Relaxed structures: Sn4SO7

Shear strain was applied to Sn4SO7 between [0001] and [1-100]. The strain is the decrease of the right angle between them, in hundredths of a radian. Indices refer to the conventional cell of the ordered crystal (R3). Only the atoms relaxed in the strained cells.

Sn4SO7 (R3), relaxed in HSE06 (VASP):
{"group": "R3", "cell": {"a": 7.561, "c": 8.712}, "sites": [["O", "3a", 0, 0, 0.3092], ["O", "9b", 0.0502, 0.4451, 0.7795], ["O", "9b", 0.1023, 0.7019, 0.5594], ["S", "3a", 0, 0, 0.632], ["Sn", "3a", 0, 0, 0.0058], ["Sn", "9b", 0.0247, 0.5184, 0.0121]]}

Sn4SO7 (R3), +1.5% shear strain between [0001] and [1-100], relaxed in HSE06 (VASP):
12
Lattice="2.9198 2.2046 3.7808 2.8706 -4.3439 0 2.9198 2.2046 -3.7808" pbc="T T T"
O 4.818 -0.694 -2.476
O 3.847 1.975 -1.899
Sn 5.712 1.095 -1.724
O 3.816 -2.596 -0.745
Sn 5.68 -1.972 -0.049
S 3.206 0.024 0.005
O 6.018 0.046 0.002
Sn 8.659 0.065 -0.001
O 4.844 2.544 0.596
Sn 5.711 1.024 1.775
O 4.809 -1.753 1.872
O 3.849 0.7 2.642

Sn4SO7 (R3), +1.5% shear strain between [0001] and [1-100], relaxed in PBEsol (VASP):
12
Lattice="2.9313 2.2127 3.7947 2.8819 -4.3599 0 2.9313 2.2127 -3.7947" pbc="T T T"
O 4.839 -0.694 -2.423
O 3.849 2.003 -1.929
Sn 5.715 1.126 -1.711
O 3.818 -2.639 -0.763
Sn 5.678 -1.973 -0.083
S 3.277 0.027 0.007
O 6.149 0.048 0.006
Sn 8.631 0.065 -0.002
O 4.863 2.503 0.566
O 4.826 -1.722 1.849
Sn 5.713 1.007 1.795
O 3.856 0.706 2.686

Sn4SO7 (R3), +1.5% shear strain between [0001] and [1-100], relaxed in r2SCAN (VASP):
12
Lattice="2.9295 2.2125 3.7943 2.8801 -4.3595 0 2.9295 2.2125 -3.7943" pbc="T T T"
O 4.834 -0.69 -2.465
O 3.856 1.995 -1.913
Sn 5.728 1.11 -1.725
O 3.824 -2.619 -0.757
Sn 5.693 -1.978 -0.063
S 3.232 0.025 0.006
O 6.08 0.047 0.003
Sn 8.661 0.065 -0.001
O 4.859 2.535 0.595
Sn 5.725 1.019 1.788
O 4.824 -1.751 1.864
O 3.859 0.7 2.669

Sn4SO7 (R3), +3% shear strain between [0001] and [1-100], relaxed in HSE06 (VASP):
12
Lattice="2.9362 2.2263 3.7808 2.8378 -4.3222 0 2.9362 2.2263 -3.7808" pbc="T T T"
O 4.811 -0.657 -2.474
O 3.858 1.999 -1.897
Sn 5.723 1.141 -1.721
O 3.796 -2.571 -0.749
Sn 5.66 -1.925 -0.053
S 3.207 0.047 0.01
O 6.019 0.091 0.003
Sn 8.658 0.131 -0.002
O 4.865 2.576 0.589
Sn 5.72 1.073 1.778
O 4.795 -1.723 1.872
O 3.86 0.731 2.644

Sn4SO7 (R3), +3% shear strain between [0001] and [1-100], relaxed in PBEsol (VASP):
12
Lattice="2.9478 2.2345 3.7947 2.849 -4.3381 0 2.9478 2.2345 -3.7947" pbc="T T T"
O 4.835 -0.656 -2.414
O 3.855 2.021 -1.929
Sn 5.728 1.177 -1.702
O 3.795 -2.616 -0.771
Sn 5.652 -1.92 -0.092
S 3.278 0.053 0.015
O 6.152 0.096 0.011
Sn 8.629 0.132 -0.004
O 4.884 2.533 0.548
O 4.809 -1.704 1.848
Sn 5.723 1.066 1.799
O 3.872 0.735 2.69

Sn4SO7 (R3), +3% shear strain between [0001] and [1-100], relaxed in r2SCAN (VASP):
12
Lattice="2.9459 2.2343 3.7943 2.8472 -4.3377 0 2.9459 2.2343 -3.7943" pbc="T T T"
O 4.827 -0.653 -2.464
O 3.867 2.019 -1.911
Sn 5.739 1.156 -1.722
O 3.803 -2.594 -0.761
Sn 5.673 -1.929 -0.067
S 3.232 0.049 0.01
O 6.078 0.094 0.004
Sn 8.662 0.13 -0.002
O 4.878 2.57 0.588
Sn 5.734 1.069 1.79
O 4.81 -1.724 1.865
O 3.87 0.729 2.67

Sn4SO7 (R3), +4.5% shear strain between [0001] and [1-100], relaxed in HSE06 (VASP):
12
Lattice="2.9526 2.248 3.7808 2.805 -4.3005 0 2.9526 2.248 -3.7808" pbc="T T T"
O 4.804 -0.621 -2.472
O 3.868 2.023 -1.896
Sn 5.734 1.189 -1.717
O 3.775 -2.546 -0.753
Sn 5.639 -1.876 -0.057
S 3.21 0.071 0.014
O 6.021 0.137 0.004
Sn 8.656 0.196 -0.002
O 4.884 2.609 0.58
Sn 5.728 1.122 1.78
O 4.781 -1.695 1.872
O 3.872 0.761 2.647

Sn4SO7 (R3), +4.5% shear strain between [0001] and [1-100], relaxed in PBEsol (VASP):
12
Lattice="2.9643 2.2563 3.7947 2.816 -4.3163 0 2.9643 2.2563 -3.7947" pbc="T T T"
O 4.83 -0.618 -2.406
O 3.862 2.039 -1.93
Sn 5.739 1.23 -1.691
O 3.774 -2.594 -0.778
Sn 5.627 -1.868 -0.1
S 3.279 0.078 0.023
O 6.156 0.142 0.016
Sn 8.627 0.199 -0.006
O 4.907 2.561 0.528
O 4.792 -1.682 1.848
Sn 5.734 1.121 1.803
O 3.887 0.766 2.693

Sn4SO7 (R3), +4.5% shear strain between [0001] and [1-100], relaxed in r2SCAN (VASP):
12
Lattice="2.9624 2.2561 3.7943 2.8143 -4.3159 0 2.9624 2.2561 -3.7943" pbc="T T T"
O 4.82 -0.615 -2.461
O 3.876 2.043 -1.911
Sn 5.75 1.204 -1.716
O 3.783 -2.57 -0.766
Sn 5.651 -1.879 -0.071
S 3.235 0.073 0.015
O 6.08 0.14 0.006
Sn 8.66 0.196 -0.002
O 4.899 2.601 0.577
Sn 5.743 1.12 1.793
O 4.795 -1.697 1.865
O 3.883 0.759 2.673
